Relaxed point defects in Al2ZnSnAs4 (I-4)

Each is one defect in a periodic cell, named by the atoms that it adds and removes. Nearby atoms may have rearranged, and its site needn't be the most stable one. Unless it was free, the lattice is the bulk crystal's, which may come from another functional.

One interstitial H atom (Al12As24HSn6Zn6, charge +1), loosely relaxed in r2SCAN+rVV10:
49
Lattice="2.8764 -8.6292 -5.7479 2.8764 8.6292 -5.7479 8.6292 -2.8764 5.7479" pbc="T T T"
Zn 5.755 -2.897 -8.6
H 6.444 2.258 -7.619
As 4.246 -1.515 -7.258
As 7.261 -4.25 -7.238
As 9.96 -1.505 -7.234
As 4.214 4.275 -7.197
As 7.45 1.301 -6.973
Sn 5.754 -5.771 -5.759
Al 8.623 -2.897 -5.709
Al 2.863 2.854 -5.71
Sn 5.684 -0.104 -5.616
Al 8.722 2.929 -5.593
As 4.295 -4.212 -4.257
As 12.965 -1.541 -4.264
As 7.262 -7.242 -4.228
As 10.009 -4.256 -4.214
As 7.269 -1.552 -4.168
As 4.246 1.513 -4.193
As 10.04 1.474 -4.159
As 7.249 4.265 -4.19
As 4.226 7.24 -4.235
Zn 2.564 -5.463 -3.198
Al 5.777 -8.669 -2.94
Zn 8.633 -5.75 -2.851
Zn 2.872 -0.005 -2.852
Al 5.759 -2.894 -2.79
Al 11.485 -2.875 -2.834
Zn 8.618 -0.01 -2.828
Al 5.764 2.874 -2.831
Al 11.503 2.909 -2.826
Zn 8.617 5.782 -2.84
As 10.136 -7.124 -1.498
As 7.136 -4.404 -1.46
As 4.386 -1.36 -1.486
As 10.127 -1.378 -1.475
As 1.363 1.364 -1.503
As 7.128 1.368 -1.479
As 10.111 4.399 -1.492
Sn 8.604 -8.621 -0.017
Al 11.497 -5.739 0.007
Sn 2.899 -2.867 0.019
Sn 8.628 -2.876 0.042
Al 0.006 -0.005 0
Al 5.761 0.003 0.03
Sn 8.637 2.873 0.024
As 10.139 -4.386 1.535
As 7.12 -1.368 1.538
As 10.137 1.366 1.53
Al 8.629 0.002 2.891

One interstitial H atom (Al12As24HSn6Zn6, charge -1), relaxed in r2SCAN+rVV10:
49
Lattice="2.8764 -8.6292 -5.7479 2.8764 8.6292 -5.7479 8.6292 -2.8764 5.7479" pbc="T T T"
Zn 5.752 -2.837 -8.626
As 7.421 1.378 -7.362
As 7.289 -4.2 -7.29
As 4.288 4.195 -7.271
As 4.253 -1.475 -7.242
As 10.075 -1.546 -7.224
Sn 5.732 -5.645 -5.78
Sn 5.813 0.046 -5.789
Al 8.613 2.85 -5.778
Al 8.644 -2.848 -5.73
Sn 11.505 0.017 -5.721
Al 2.891 2.891 -5.736
Sn 5.753 5.751 -5.748
As 4.227 7.268 -4.273
As 7.263 -6.985 -4.225
As 4.23 -4.196 -4.231
As 10.046 -4.206 -4.239
As 7.27 -1.478 -4.238
As 13.053 -1.474 -4.238
As 4.277 1.518 -4.249
As 9.986 1.519 -4.222
As 7.267 4.22 -4.241
Al 6.044 -8.799 -3.154
Al 5.764 -2.841 -2.884
Al 11.542 -2.837 -2.875
Zn 2.885 0.021 -2.901
Al 11.534 2.841 -2.858
Zn 2.987 -5.804 -2.829
Zn 8.681 -5.623 -2.809
Zn 8.578 0.053 -2.814
Al 5.79 2.84 -2.827
Zn 8.681 5.685 -2.847
As 10.136 -7.096 -1.495
As 7.112 -4.325 -1.473
As 4.357 -1.373 -1.541
As 10.146 -1.345 -1.511
As 1.389 1.389 -1.501
As 10.156 4.31 -1.477
As 6.997 1.26 -1.377
Al 11.495 -5.706 0.016
Sn 8.629 -2.828 0.016
Sn 8.581 2.821 -0.007
Al 5.445 -0.178 0.301
H 4.29 -1.065 1.405
As 10.112 -4.361 1.515
As 10.139 1.384 1.523
As 7.16 -1.391 1.582
Al 8.644 0.02 2.898
Al 8.622 -2.87 5.74

One interstitial H atom (Al12As24HSn6Zn6, charge -3), loosely relaxed in r2SCAN+rVV10:
49
Lattice="2.8764 -8.6292 -5.7479 2.8764 8.6292 -5.7479 8.6292 -2.8764 5.7479" pbc="T T T"
Zn 5.803 -2.876 -8.641
As 4.31 -1.502 -7.255
As 7.285 -4.17 -7.211
As 7.338 1.548 -7.248
As 4.289 4.256 -7.177
As 9.998 -1.531 -7.147
Sn 5.811 0.032 -5.754
Al 2.904 2.854 -5.752
Al 2.911 -2.839 -5.705
Sn 5.839 5.73 -5.655
Sn 5.779 -5.72 -5.645
Al 8.638 -2.869 -5.65
As 13.099 -1.498 -4.261
As 10.073 1.543 -4.268
As 10.049 -4.27 -4.2
As 4.215 -4.153 -4.198
As 7.252 -1.486 -4.182
As 4.244 1.448 -4.245
As 4.289 7.302 -4.248
As 7.367 -7.295 -4.095
As 7.172 4.113 -4.095
Zn 8.816 -0.047 -2.954
Al 11.589 -2.864 -2.891
Zn 2.813 -0.066 -2.915
Zn 8.574 5.763 -2.906
Al 5.823 -8.649 -2.823
Zn 2.905 -5.71 -2.849
Al 5.744 -2.86 -2.797
Zn 8.62 -5.683 -2.721
Al 5.593 2.616 -2.542
As 10.245 -1.393 -1.564
As 1.375 1.464 -1.609
As 10.202 4.438 -1.552
As 10.218 -7.067 -1.482
As 4.333 -1.361 -1.505
As 7.417 1.345 -1.53
As 7.196 -4.205 -1.369
H 4.702 1.532 -1.346
Al 5.559 0.357 -0.268
Al 0.105 0.073 -0.068
Sn 8.707 -8.595 -0.012
Al 5.795 -5.644 0.044
Sn 8.742 2.926 0.005
Sn 8.632 -2.548 0.307
As 10.133 -4.452 1.475
As 10.153 1.338 1.523
As 6.657 -1.019 1.559
Al 8.5 -0.013 2.799
Al 8.716 -5.771 2.892

One interstitial H atom (Al12As24HSn6Zn6, charge -2, atomic moments summing to 0.5 μB), loosely relaxed in r2SCAN+rVV10:
49
Lattice="2.8764 -8.6292 -5.7479 2.8764 8.6292 -5.7479 8.6292 -2.8764 5.7479" pbc="T T T"
Zn 5.745 -2.836 -8.624
Zn 5.859 2.812 -8.573
As 7.429 1.386 -7.352
As 7.307 -4.201 -7.304
As 4.291 4.211 -7.29
As 4.247 -1.492 -7.218
As 10.081 -1.537 -7.24
Sn 5.736 -5.644 -5.79
Al 8.663 -2.837 -5.759
Sn 5.82 0.049 -5.79
Al 8.608 2.849 -5.771
Al 2.909 2.906 -5.766
Sn 11.507 0.037 -5.677
Sn 5.766 5.772 -5.703
As 7.278 -1.49 -4.251
As 4.274 1.526 -4.259
As 4.178 7.303 -4.261
As 7.252 -6.993 -4.22
As 4.23 -4.203 -4.226
As 10.046 -4.196 -4.248
As 13.084 -1.513 -4.23
As 9.926 1.563 -4.199
As 7.301 4.172 -4.225
Al 6.023 -8.81 -3.155
Al 11.566 -2.852 -2.879
Al 5.763 -2.835 -2.886
Zn 2.886 0.025 -2.908
Al 11.511 2.843 -2.855
Zn 8.684 -5.619 -2.818
Zn 8.561 0.055 -2.814
Al 5.811 2.819 -2.829
Zn 8.68 5.664 -2.839
As 4.373 -1.353 -1.56
As 10.152 -7.082 -1.513
As 7.11 -4.325 -1.474
As 10.16 -1.342 -1.528
As 1.383 1.389 -1.504
As 10.162 4.319 -1.459
As 6.98 1.236 -1.35
Al 11.495 -11.497 -0.001
Al 11.485 -5.717 0.025
Sn 8.631 -2.822 0.006
Sn 8.582 2.819 -0.008
Al 5.442 -0.179 0.3
H 4.274 -1.075 1.39
As 10.101 -4.363 1.517
As 10.149 1.373 1.511
As 7.153 -1.4 1.585
Al 8.641 0.026 2.892
